Relaxed structures from a DFT study of Ge on Al's site next to a vacancy of Al in AlN (P63mc)

They can include metastable forms and reference structures, such as a clean host or a free molecule. Learned potentials proposed many of the starting structures, and made any amorphous part.

A periodic cell (Al148GeN150, net moment 2 μB), relaxed in HSE06:
299
Lattice="15.5237 0 0 -7.7618 13.4439 0 0 0 14.9044" pbc="T T T"
Al 0.002 1.796 0.004
Al 3.106 1.793 0.002
Al 9.3 1.803 0.002
Al 12.432 1.802 0.016
Al -1.552 4.486 0.001
Al 1.552 4.487 0.004
Al 4.656 4.486 0
Al 7.761 4.485 -0.001
Al 10.868 4.486 0.001
Al -3.105 7.17 0
Al 0 7.181 0.011
Al 3.101 7.18 0.013
Al 6.206 7.173 0.001
Al 9.313 7.172 0
Al 4.648 9.841 0.011
Al -4.658 9.857 0
Al -1.552 9.853 0.001
Al 7.76 9.859 0.003
Al -6.21 12.547 0
Al 6.219 12.555 0.018
Al 1.549 9.849 0.076
Ge 3.106 12.552 0.074
N -0.207 12.663 1.826
N 0.003 1.793 1.899
N 3.109 1.791 1.899
N 6.213 1.8 1.898
N 9.324 1.806 1.894
N 12.433 1.826 1.902
N -1.552 4.483 1.897
N 1.554 4.481 1.9
N 4.66 4.479 1.897
N 7.764 4.484 1.897
N 10.867 4.488 1.898
N -0.021 7.149 1.902
N -3.112 7.165 1.898
N 3.12 7.158 1.904
N 6.213 7.171 1.897
N 9.313 7.17 1.897
N 1.534 9.725 1.892
N -1.568 9.843 1.897
N -4.662 9.855 1.899
N 4.662 9.861 1.897
N 7.764 9.857 1.899
N -6.205 12.547 1.896
N -3.112 12.541 1.897
N 6.235 12.543 1.903
N 3.246 12.647 1.857
Al 1.554 0.896 2.483
Al 4.662 0.892 2.483
Al 7.781 0.944 2.51
Al 10.881 0.908 2.486
Al 13.97 0.896 2.482
Al 0 3.588 2.483
Al 3.105 3.587 2.483
Al 6.21 3.593 2.485
Al 9.32 3.597 2.486
Al 12.424 3.6 2.489
Al -1.558 6.27 2.487
Al 1.551 6.285 2.479
Al 4.659 6.274 2.485
Al 7.761 6.277 2.484
Al 10.863 6.277 2.486
Al -3.112 8.952 2.486
Al 0.008 8.962 2.486
Al 3.081 8.983 2.485
Al 6.206 8.965 2.485
Al 9.311 8.96 2.485
Al -4.664 11.646 2.484
Al -1.587 11.605 2.507
Al 7.77 11.648 2.488
Al 4.652 11.654 2.484
N 1.554 0.895 4.382
N 4.66 0.894 4.383
N 7.764 0.906 4.391
N 10.872 0.908 4.383
N 13.973 0.897 4.383
N -0.001 3.585 4.383
N 3.107 3.584 4.382
N 6.211 3.586 4.383
N 9.315 3.586 4.384
N 12.418 3.591 4.387
N -1.561 6.267 4.386
N 1.552 6.272 4.383
N 4.663 6.268 4.384
N 7.762 6.274 4.383
N 10.862 6.274 4.384
N -0.02 8.945 4.392
N -3.111 8.959 4.386
N 3.117 8.951 4.39
N 6.211 8.963 4.384
N 9.312 8.961 4.384
N -4.661 11.649 4.383
N -1.565 11.643 4.39
N 7.767 11.649 4.386
N 4.665 11.652 4.381
N 1.543 11.65 4.623
Al 1.547 9.809 4.94
Al 0.002 1.793 4.966
Al 3.105 1.793 4.967
Al 6.204 1.8 4.973
Al 9.321 1.796 4.977
Al 12.425 1.8 4.968
Al -1.552 4.481 4.972
Al 1.553 4.481 4.965
Al 4.657 4.481 4.969
Al 7.762 4.483 4.97
Al 10.867 4.484 4.971
Al -3.108 7.167 4.971
Al -0.006 7.159 4.967
Al 3.108 7.163 4.964
Al 6.209 7.17 4.968
Al 9.312 7.17 4.97
Al -1.556 9.847 4.977
Al -4.661 9.856 4.97
Al 4.655 9.858 4.967
Al 7.761 9.857 4.97
Al -6.21 12.548 4.97
Al -3.116 12.547 4.972
Al 6.216 12.548 4.965
Al -0.045 12.568 4.976
Al 3.14 12.568 4.958
N 0.001 1.792 6.866
N 3.105 1.792 6.866
N 6.208 1.794 6.869
N 9.314 1.794 6.872
N 12.421 1.795 6.867
N -1.552 4.479 6.87
N 1.553 4.479 6.865
N 4.657 4.48 6.867
N 7.761 4.482 6.867
N 10.866 4.482 6.869
N -3.107 7.168 6.869
N -0.002 7.163 6.867
N 3.105 7.165 6.865
N 6.209 7.17 6.867
N 9.313 7.17 6.868
N 1.55 9.848 6.861
N -4.66 9.859 6.868
N -1.558 9.857 6.873
N 4.659 9.859 6.867
N 7.762 9.859 6.868
N -6.209 12.548 6.868
N -3.109 12.548 6.869
N 6.212 12.549 6.865
N -0.012 12.553 6.875
N 3.111 12.553 6.867
Al 1.552 6.272 7.45
Al -0.002 8.957 7.447
Al 3.105 8.959 7.444
Al 1.551 11.646 7.431
Al 4.661 11.649 7.448
Al 1.553 0.897 7.452
Al 4.655 0.897 7.453
Al 7.76 0.901 7.457
Al 10.869 0.9 7.452
Al 13.973 0.897 7.45
Al 0.001 3.585 7.452
Al 3.104 3.585 7.452
Al 6.208 3.588 7.454
Al 9.314 3.589 7.454
Al 12.42 3.587 7.453
Al -1.554 6.272 7.453
Al 4.656 6.273 7.451
Al 7.76 6.275 7.453
Al 10.865 6.275 7.454
Al -3.109 8.96 7.454
Al 6.209 8.962 7.451
Al 9.312 8.962 7.453
Al -1.56 11.648 7.457
Al -4.66 11.65 7.454
Al 7.762 11.651 7.451
N 10.867 0.899 9.35
N 13.972 0.897 9.349
N 1.552 6.273 9.348
N 4.657 6.274 9.35
N -3.108 8.961 9.35
N -0.001 8.961 9.345
N 3.104 8.962 9.344
N 6.209 8.962 9.349
N 1.551 11.651 9.337
N 4.659 11.651 9.348
N 1.552 0.897 9.351
N 4.656 0.897 9.35
N 7.76 0.898 9.354
N 0 3.585 9.351
N 3.104 3.585 9.351
N 6.209 3.586 9.351
N 9.313 3.588 9.351
N 12.419 3.586 9.351
N -1.554 6.274 9.351
N 7.761 6.274 9.351
N 10.865 6.275 9.351
N 9.313 8.963 9.351
N -4.659 11.651 9.351
N -1.555 11.651 9.353
N 7.762 11.652 9.35
Al 0.001 1.794 9.937
Al 3.104 1.794 9.938
Al 6.206 1.795 9.935
Al 9.314 1.797 9.93
Al 12.422 1.795 9.932
Al -1.551 4.483 9.936
Al 1.552 4.483 9.938
Al 4.655 4.483 9.937
Al 7.76 4.483 9.936
Al 10.867 4.484 9.935
Al -3.106 7.17 9.936
Al 0 7.17 9.935
Al 3.103 7.17 9.934
Al 6.208 7.17 9.936
Al 9.313 7.171 9.937
Al -4.659 9.858 9.937
Al -1.554 9.855 9.931
Al 1.551 9.857 9.925
Al 4.655 9.856 9.929
Al 7.761 9.859 9.935
Al -6.21 12.548 9.937
Al -3.108 12.549 9.936
Al 0.001 12.546 9.929
Al 3.103 12.546 9.917
Al 6.211 12.549 9.932
N -0.001 1.793 11.836
N 3.104 1.793 11.836
N 6.207 1.794 11.832
N 9.316 1.796 11.828
N 12.419 1.793 11.833
N -1.552 4.482 11.834
N 1.552 4.483 11.836
N 4.656 4.483 11.835
N 7.761 4.482 11.834
N 10.866 4.483 11.833
N -3.106 7.17 11.833
N 0.001 7.172 11.831
N 3.103 7.173 11.831
N 6.208 7.172 11.834
N 9.313 7.171 11.834
N -4.659 9.859 11.834
N -1.554 9.856 11.825
N 1.552 9.863 11.824
N 4.655 9.86 11.829
N 7.76 9.86 11.833
N -6.211 12.548 11.835
N -3.107 12.549 11.832
N 0.004 12.546 11.834
N 3.104 12.549 11.818
N 6.208 12.549 11.833
Al 1.552 0.897 12.422
Al 4.656 0.896 12.421
Al 7.761 0.901 12.406
Al 10.866 0.895 12.389
Al 13.972 0.897 12.421
Al 0 3.588 12.422
Al 3.103 3.587 12.423
Al 6.207 3.588 12.42
Al 9.314 3.589 12.416
Al 12.419 3.588 12.417
Al -1.551 6.277 12.421
Al 1.551 6.278 12.424
Al 4.653 6.277 12.422
Al 7.76 6.276 12.42
Al 10.866 6.276 12.419
Al -3.105 8.962 12.419
Al 0.001 8.965 12.42
Al 3.1 8.964 12.423
Al 6.207 8.964 12.417
Al 9.313 8.963 12.42
Al -1.556 11.646 12.406
Al 1.561 11.649 12.397
Al -4.658 11.651 12.42
Al 4.653 11.652 12.391
Al 7.761 11.651 12.418
N 1.552 0.896 14.319
N 4.66 0.894 14.32
N 7.766 0.902 14.301
N 10.862 0.882 14.303
N 13.968 0.895 14.321
N -0.001 3.586 14.319
N 3.104 3.586 14.32
N 6.21 3.586 14.318
N 9.318 3.584 14.315
N 12.415 3.583 14.314
N -1.553 6.277 14.316
N 1.551 6.28 14.321
N 4.655 6.278 14.318
N 7.761 6.276 14.317
N 10.865 6.275 14.316
N -3.108 8.962 14.316
N -0.001 8.975 14.307
N 3.103 8.971 14.311
N 6.206 8.97 14.315
N 9.311 8.964 14.317
N -1.549 11.645 14.3
N -4.658 11.65 14.317
N 1.58 11.668 14.321
N 4.637 11.66 14.305
N 7.754 11.651 14.315
Al 6.211 1.794 14.903
Al -3.101 12.542 14.902
Al -0.005 12.55 14.867

A periodic cell (Al148GeN150, charge -1, net moment 1 μB), relaxed in HSE06:
299
Lattice="15.5237 0 0 -7.7618 13.4439 0 0 0 14.9044" pbc="T T T"
Al -0.008 1.787 0.017
Al 3.099 1.79 0.007
Al 6.207 1.794 0.007
Al 9.307 1.797 0.021
Al 12.44 1.795 0.011
Al -1.552 4.481 0.002
Al 1.55 4.483 0.004
Al 4.656 4.487 0.007
Al 7.762 4.486 0.004
Al 10.866 4.483 0.005
Al -3.106 7.171 0.002
Al 0.001 7.17 0.002
Al 3.106 7.18 0.017
Al 6.208 7.187 0.016
Al 9.311 7.174 0.004
Al 1.56 9.84 0.011
Al -4.662 9.86 0.004
Al -1.554 9.858 0.005
Al 7.754 9.863 0.01
Al -6.225 12.541 0.016
Al -3.109 12.545 0.004
Al -0.007 12.552 0.021
Al 4.656 9.849 0.092
Ge 3.113 12.543 0.081
Al 6.218 12.553 0.092
N 0.011 1.831 1.906
N 3.105 1.793 1.902
N 6.209 1.793 1.902
N 9.303 1.826 1.905
N 12.416 1.808 1.897
N -1.556 4.489 1.899
N 1.549 4.483 1.9
N 4.657 4.481 1.902
N 7.764 4.481 1.899
N 10.868 4.489 1.901
N 3.077 7.141 1.906
N 6.234 7.143 1.905
N -3.105 7.17 1.899
N -0.009 7.169 1.899
N 9.322 7.168 1.901
N 4.652 9.68 1.886
N -4.651 9.853 1.901
N -1.558 9.854 1.901
N 1.538 9.854 1.897
N 7.775 9.851 1.901
N -6.173 12.54 1.905
N -3.104 12.545 1.899
N -0.035 12.54 1.905
N 2.928 12.65 1.853
N 6.362 12.642 1.886
Al 1.539 0.889 2.477
Al 4.655 0.894 2.484
Al 7.768 0.893 2.482
Al 10.868 0.901 2.482
Al 13.978 0.878 2.478
Al 0.001 3.595 2.488
Al 3.102 3.587 2.483
Al 6.21 3.588 2.484
Al 9.313 3.598 2.49
Al 12.419 3.587 2.486
Al -1.556 6.276 2.486
Al 1.544 6.268 2.488
Al 4.657 6.289 2.477
Al 7.768 6.271 2.487
Al 10.868 6.277 2.487
Al -3.107 8.96 2.487
Al -0.001 8.961 2.486
Al 3.124 8.966 2.478
Al 6.191 8.974 2.475
Al 9.311 8.965 2.485
Al -4.652 11.647 2.487
Al -1.564 11.646 2.49
Al 1.549 11.648 2.482
Al 7.742 11.662 2.475
N 1.553 0.897 4.384
N 4.658 0.895 4.385
N 7.761 0.897 4.385
N 10.862 0.908 4.383
N 13.976 0.922 4.39
N 0 3.596 4.389
N 3.104 3.586 4.384
N 6.211 3.585 4.385
N 9.315 3.591 4.389
N 12.418 3.591 4.386
N -1.555 6.275 4.386
N 1.543 6.269 4.389
N 4.657 6.272 4.384
N 7.771 6.267 4.389
N 10.869 6.274 4.386
N 3.085 8.946 4.39
N 6.229 8.946 4.389
N -3.104 8.96 4.386
N -0.005 8.961 4.386
N 9.322 8.958 4.387
N -4.646 11.647 4.389
N -1.558 11.648 4.389
N 1.539 11.65 4.383
N 7.786 11.643 4.389
N 4.658 11.651 4.629
Al 4.659 9.808 4.923
Al 6.254 12.571 4.923
Al 0.004 1.801 4.963
Al 3.103 1.792 4.964
Al 6.209 1.793 4.966
Al 9.311 1.799 4.965
Al 12.421 1.794 4.965
Al -1.553 4.483 4.97
Al 1.552 4.482 4.972
Al 4.657 4.483 4.964
Al 7.762 4.481 4.972
Al 10.867 4.484 4.971
Al -3.105 7.17 4.971
Al -0.002 7.17 4.97
Al 3.099 7.163 4.963
Al 6.215 7.164 4.962
Al 9.316 7.17 4.97
Al -4.656 9.857 4.97
Al -1.554 9.857 4.971
Al 1.552 9.856 4.965
Al 7.765 9.857 4.962
Al -6.201 12.546 4.962
Al -3.105 12.548 4.972
Al -0.007 12.547 4.965
Al 3.066 12.57 4.953
N 0.004 1.797 6.866
N 3.107 1.794 6.866
N 6.209 1.793 6.867
N 9.311 1.795 6.867
N 12.417 1.796 6.867
N -1.553 4.483 6.87
N 1.553 4.481 6.871
N 4.657 4.479 6.866
N 7.761 4.48 6.871
N 10.866 4.483 6.87
N -3.105 7.17 6.87
N -0.002 7.17 6.87
N 3.103 7.164 6.866
N 6.211 7.163 6.865
N 9.316 7.168 6.869
N 4.657 9.847 6.852
N -4.655 9.858 6.869
N -1.554 9.859 6.87
N 1.548 9.859 6.867
N 7.766 9.856 6.866
N -6.203 12.55 6.865
N -3.104 12.549 6.871
N -0.004 12.549 6.867
N 3.094 12.554 6.864
N 6.219 12.554 6.852
Al 1.553 0.897 7.449
Al 10.866 0.9 7.448
Al 13.973 0.897 7.44
Al 4.657 6.273 7.449
Al 3.105 8.96 7.44
Al 6.211 8.96 7.438
Al 1.549 11.65 7.448
Al 4.662 11.649 7.416
Al 7.764 11.651 7.438
Al 4.656 0.898 7.453
Al 7.761 0.897 7.45
Al 0.001 3.585 7.452
Al 3.106 3.585 7.453
Al 6.208 3.585 7.453
Al 9.313 3.586 7.453
Al 12.419 3.586 7.452
Al -1.553 6.274 7.455
Al 1.552 6.273 7.452
Al 7.761 6.274 7.452
Al 10.866 6.275 7.455
Al -3.106 8.963 7.455
Al -0.001 8.962 7.452
Al 9.314 8.963 7.45
Al -4.657 11.652 7.452
Al -1.554 11.652 7.453
N 1.553 0.897 9.348
N 10.865 0.898 9.347
N 13.972 0.897 9.341
N 12.419 3.587 9.35
N 4.657 6.273 9.348
N -0.002 8.962 9.35
N 3.104 8.962 9.341
N 6.209 8.962 9.34
N 9.315 8.962 9.348
N 1.55 11.651 9.347
N 4.658 11.651 9.325
N 7.762 11.652 9.34
N 4.657 0.897 9.353
N 7.76 0.897 9.35
N 0 3.586 9.351
N 3.105 3.585 9.352
N 6.208 3.585 9.353
N 9.313 3.586 9.352
N -1.553 6.274 9.353
N 1.552 6.274 9.351
N 7.762 6.274 9.351
N 10.866 6.274 9.352
N -3.105 8.963 9.352
N -4.657 11.651 9.351
N -1.553 11.652 9.352
Al 0 1.791 9.934
Al 3.103 1.792 9.939
Al 6.208 1.793 9.939
Al 9.313 1.793 9.934
Al 12.422 1.793 9.929
Al -1.552 4.481 9.937
Al 1.552 4.481 9.938
Al 4.656 4.483 9.939
Al 7.76 4.483 9.938
Al 10.867 4.482 9.937
Al -3.105 7.171 9.938
Al 0 7.17 9.937
Al 3.106 7.171 9.934
Al 6.208 7.173 9.934
Al 9.313 7.172 9.937
Al -4.659 9.859 9.937
Al -1.553 9.859 9.937
Al 1.554 9.856 9.929
Al 4.658 9.861 9.923
Al 7.76 9.86 9.928
Al -6.213 12.548 9.934
Al -3.107 12.548 9.938
Al -0.001 12.548 9.934
Al 3.11 12.544 9.917
Al 6.208 12.546 9.923
N -0.001 1.791 11.829
N 3.103 1.792 11.837
N 6.21 1.792 11.838
N 9.315 1.791 11.834
N 12.418 1.793 11.826
N -1.553 4.481 11.834
N 1.552 4.482 11.835
N 4.656 4.483 11.837
N 7.761 4.482 11.835
N 10.866 4.482 11.833
N -3.105 7.17 11.835
N 0 7.171 11.834
N 3.105 7.172 11.829
N 6.207 7.172 11.83
N 9.313 7.171 11.833
N -4.658 9.859 11.833
N -1.553 9.859 11.833
N 1.552 9.859 11.826
N 4.656 9.865 11.821
N 7.761 9.859 11.822
N -6.213 12.548 11.83
N -3.105 12.548 11.835
N 0.001 12.548 11.834
N 3.107 12.546 11.817
N 6.204 12.545 11.821
Al 1.547 0.894 12.427
Al 4.655 0.896 12.425
Al 7.763 0.896 12.425
Al 10.871 0.891 12.394
Al 13.971 0.89 12.423
Al 0 3.582 12.423
Al 3.104 3.586 12.426
Al 6.208 3.587 12.425
Al 9.314 3.586 12.421
Al 12.419 3.584 12.419
Al -1.552 6.274 12.422
Al 1.555 6.276 12.423
Al 4.657 6.279 12.427
Al 7.758 6.279 12.423
Al 10.864 6.275 12.422
Al -3.107 8.964 12.422
Al 0.001 8.963 12.419
Al 3.11 8.966 12.423
Al 6.207 8.969 12.423
Al 9.309 8.966 12.422
Al -4.663 11.652 12.423
Al -1.553 11.651 12.421
Al 1.559 11.65 12.394
Al 4.657 11.652 12.415
Al 7.755 11.65 12.423
N 1.548 0.894 14.322
N 4.657 0.895 14.321
N 7.766 0.894 14.323
N 10.871 0.878 14.304
N 13.965 0.899 14.305
N -0.002 3.585 14.317
N 3.104 3.585 14.322
N 6.21 3.585 14.321
N 9.318 3.58 14.316
N 12.414 3.583 14.315
N -1.554 6.275 14.318
N 1.551 6.276 14.317
N 4.657 6.279 14.323
N 7.761 6.276 14.317
N 10.866 6.274 14.318
N -3.105 8.963 14.318
N -0.001 8.968 14.315
N 3.099 8.967 14.305
N 6.21 8.973 14.305
N 9.314 8.963 14.316
N 7.753 11.645 14.305
N -4.659 11.651 14.317
N -1.546 11.651 14.316
N 1.57 11.656 14.304
N 4.633 11.665 14.326

A periodic cell (Al148GeN150, charge -2), relaxed in HSE06:
299
Lattice="15.5237 0 0 -7.7618 13.4439 0 0 0 14.9044" pbc="T T T"
Al -0.013 1.782 0.017
Al 3.097 1.789 0.01
Al 6.209 1.792 0.01
Al 9.312 1.792 0.021
Al 12.44 1.789 0.004
Al -1.552 4.479 0.004
Al 1.549 4.483 0.007
Al 4.656 4.488 0.01
Al 7.763 4.485 0.007
Al 10.867 4.481 0.007
Al -3.106 7.17 0.004
Al 0.002 7.171 0.004
Al 3.107 7.186 0.017
Al 6.207 7.192 0.016
Al 9.31 7.174 0.006
Al 1.565 9.841 0.004
Al -4.663 9.859 0.006
Al -1.553 9.858 0.007
Al 7.75 9.865 0.002
Al -6.23 12.538 0.016
Al -3.108 12.544 0.007
Al -0.001 12.549 0.021
Al 4.657 9.845 0.068
Ge 3.116 12.541 0.064
Al 6.221 12.554 0.068
N 4.652 9.658 1.846
N 2.921 12.653 1.829
N 6.38 12.651 1.846
N 0.011 1.832 1.905
N 3.105 1.792 1.904
N 6.21 1.792 1.904
N 9.306 1.824 1.905
N 12.417 1.804 1.89
N -1.557 4.489 1.9
N 1.549 4.483 1.901
N 4.657 4.481 1.904
N 7.765 4.48 1.901
N 10.868 4.488 1.902
N 3.075 7.14 1.905
N 6.236 7.142 1.904
N -3.105 7.17 1.9
N -0.009 7.169 1.9
N 9.322 7.168 1.902
N -4.651 9.852 1.902
N -1.557 9.853 1.902
N 1.541 9.854 1.89
N 7.773 9.852 1.893
N -6.172 12.538 1.904
N -3.102 12.544 1.901
N -0.032 12.538 1.905
Al 1.535 0.886 2.478
Al 4.655 0.893 2.486
Al 7.772 0.89 2.484
Al 10.873 0.889 2.488
Al 13.976 0.865 2.48
Al 0 3.592 2.49
Al 3.101 3.586 2.485
Al 6.21 3.588 2.486
Al 9.314 3.594 2.492
Al 12.42 3.579 2.487
Al -1.555 6.275 2.488
Al 1.546 6.27 2.49
Al 4.657 6.293 2.478
Al 7.767 6.272 2.489
Al 10.868 6.276 2.489
Al -3.107 8.96 2.489
Al 0.005 8.964 2.487
Al 3.134 8.974 2.48
Al 6.181 8.983 2.477
Al 9.305 8.968 2.485
Al -4.654 11.647 2.489
Al -1.56 11.646 2.492
Al 1.561 11.648 2.488
Al 7.73 11.665 2.477
N 1.553 0.897 4.384
N 4.657 0.895 4.386
N 7.76 0.897 4.386
N 10.86 0.905 4.383
N 13.975 0.914 4.388
N 0 3.594 4.39
N 3.104 3.585 4.386
N 6.21 3.584 4.386
N 9.314 3.59 4.39
N 12.417 3.587 4.388
N -1.555 6.275 4.387
N 1.544 6.269 4.39
N 4.656 6.272 4.384
N 7.769 6.267 4.389
N 10.869 6.274 4.388
N 3.09 8.95 4.388
N -3.104 8.96 4.388
N -0.003 8.962 4.388
N 6.221 8.95 4.387
N 9.319 8.959 4.387
N -4.648 11.648 4.389
N -1.558 11.648 4.39
N 7.778 11.647 4.387
N 1.541 11.652 4.383
N 4.653 11.653 4.825
Al -0.005 1.792 4.964
Al 3.101 1.791 4.965
Al 6.21 1.792 4.968
Al 9.317 1.792 4.968
Al 12.421 1.78 4.966
Al -1.554 4.48 4.97
Al 1.551 4.482 4.972
Al 4.656 4.485 4.965
Al 7.762 4.482 4.973
Al 10.868 4.48 4.971
Al -3.105 7.17 4.972
Al 0 7.171 4.97
Al 3.102 7.173 4.964
Al 6.211 7.175 4.962
Al 9.313 7.172 4.969
Al -4.66 9.858 4.969
Al -1.551 9.858 4.971
Al 1.564 9.863 4.966
Al 4.657 9.862 4.951
Al 7.752 9.864 4.962
Al -6.213 12.543 4.962
Al -3.106 12.547 4.973
Al 0.002 12.545 4.968
Al 3.108 12.545 4.977
Al 6.206 12.545 4.951
N 0.01 1.808 6.867
N 3.108 1.794 6.867
N 6.207 1.794 6.869
N 9.304 1.807 6.869
N 12.416 1.797 6.871
N -1.553 4.484 6.871
N 1.553 4.48 6.871
N 4.657 4.477 6.867
N 7.76 4.479 6.872
N 10.866 4.484 6.871
N -3.105 7.17 6.871
N -0.004 7.168 6.871
N 3.096 7.153 6.867
N 6.217 7.152 6.866
N 9.317 7.167 6.87
N 4.657 9.778 6.891
N -4.654 9.857 6.87
N -1.556 9.857 6.871
N 1.547 9.858 6.871
N 7.767 9.855 6.869
N -6.19 12.55 6.866
N -3.104 12.549 6.872
N -0.018 12.549 6.869
N 3.033 12.588 6.902
N 6.278 12.587 6.891
Al 4.66 11.649 7.209
Al 1.552 0.895 7.446
Al 7.761 0.896 7.449
Al 4.657 6.274 7.446
Al 6.211 8.95 7.449
Al 9.312 8.963 7.449
Al 7.773 11.655 7.449
Al 4.656 0.897 7.453
Al 10.857 0.906 7.457
Al 13.981 0.902 7.45
Al 0.002 3.587 7.452
Al 3.105 3.584 7.452
Al 6.208 3.585 7.453
Al 9.312 3.588 7.454
Al 12.419 3.584 7.45
Al -1.553 6.274 7.455
Al 1.551 6.27 7.452
Al 7.762 6.271 7.452
Al 10.866 6.274 7.455
Al 3.104 8.95 7.45
Al -3.106 8.962 7.455
Al 0.001 8.963 7.45
Al -4.655 11.651 7.452
Al -1.557 11.651 7.454
Al 1.539 11.654 7.457
N 1.555 0.898 9.347
N 12.419 3.593 9.35
N 4.657 6.27 9.347
N -0.007 8.958 9.35
N 6.22 8.952 9.348
N 9.321 8.958 9.347
N 7.776 11.646 9.348
N 4.658 11.651 9.261
N 4.657 0.897 9.354
N 7.758 0.898 9.351
N 10.863 0.912 9.356
N 13.973 0.911 9.35
N 0.001 3.589 9.352
N 3.105 3.584 9.353
N 6.208 3.584 9.354
N 9.312 3.588 9.354
N -1.554 6.274 9.354
N 1.549 6.271 9.352
N 7.764 6.271 9.352
N 10.867 6.274 9.353
N -3.105 8.961 9.353
N 3.093 8.953 9.35
N 1.537 11.646 9.356
N -4.654 11.65 9.352
N -1.557 11.651 9.354
Al 0 1.792 9.934
Al 3.102 1.792 9.939
Al 6.208 1.793 9.939
Al 9.312 1.794 9.935
Al 12.422 1.796 9.927
Al -1.552 4.481 9.937
Al 1.552 4.481 9.939
Al 4.656 4.483 9.939
Al 7.76 4.483 9.939
Al 10.866 4.482 9.937
Al -3.106 7.17 9.939
Al 0 7.169 9.937
Al 3.105 7.169 9.934
Al 6.208 7.171 9.934
Al 9.313 7.171 9.937
Al -4.659 9.859 9.937
Al -1.554 9.858 9.937
Al 1.55 9.854 9.927
Al 4.658 9.878 9.878
Al 7.763 9.857 9.926
Al -6.211 12.548 9.934
Al -3.107 12.547 9.939
Al -0.003 12.548 9.935
Al 3.124 12.536 9.872
Al 6.193 12.536 9.878
N 0.003 1.793 11.828
N 3.104 1.792 11.838
N 6.209 1.792 11.839
N 9.311 1.793 11.834
N 12.417 1.798 11.822
N -1.553 4.482 11.835
N 1.552 4.481 11.837
N 4.656 4.481 11.838
N 7.761 4.481 11.838
N 10.866 4.482 11.834
N -3.105 7.17 11.837
N -0.001 7.169 11.835
N 3.105 7.166 11.828
N 6.208 7.166 11.828
N 9.314 7.169 11.834
N -4.657 9.859 11.834
N -1.554 9.858 11.834
N 1.546 9.857 11.822
N 4.656 9.865 11.795
N 7.766 9.856 11.817
N -3.105 12.548 11.838
N -0.003 12.549 11.834
N 3.107 12.546 11.792
N 6.204 12.545 11.795
N -6.208 12.55 11.828
Al 1.547 0.893 12.428
Al 4.655 0.896 12.427
Al 7.763 0.895 12.426
Al 10.871 0.886 12.378
Al 13.97 0.886 12.405
Al 0 3.58 12.425
Al 3.104 3.585 12.427
Al 6.208 3.587 12.427
Al 9.314 3.585 12.422
Al 12.419 3.582 12.42
Al -1.552 6.273 12.423
Al 1.556 6.276 12.425
Al 4.657 6.279 12.428
Al 7.757 6.278 12.425
Al 10.864 6.275 12.424
Al -3.107 8.964 12.424
Al 0.002 8.963 12.42
Al 3.112 8.967 12.405
Al 6.205 8.97 12.404
Al 9.308 8.966 12.422
Al -4.664 11.652 12.425
Al -1.553 11.651 12.422
Al 1.563 11.651 12.378
Al 4.657 11.651 12.387
Al 7.752 11.651 12.404
N 1.548 0.893 14.323
N 4.657 0.895 14.323
N 7.766 0.893 14.324
N 10.872 0.879 14.289
N 13.965 0.902 14.286
N -0.002 3.584 14.318
N 3.105 3.585 14.323
N 6.21 3.585 14.323
N 9.318 3.579 14.318
N 12.414 3.584 14.315
N -1.554 6.274 14.319
N 1.551 6.275 14.318
N 4.657 6.278 14.323
N 7.762 6.275 14.318
N 10.866 6.273 14.32
N -3.105 8.963 14.32
N -0.002 8.967 14.315
N 3.096 8.964 14.286
N 6.214 8.97 14.285
N 9.316 8.961 14.316
N -1.546 11.65 14.318
N 7.757 11.642 14.285
N -4.658 11.65 14.318
N 1.57 11.655 14.289
N 4.634 11.664 14.301
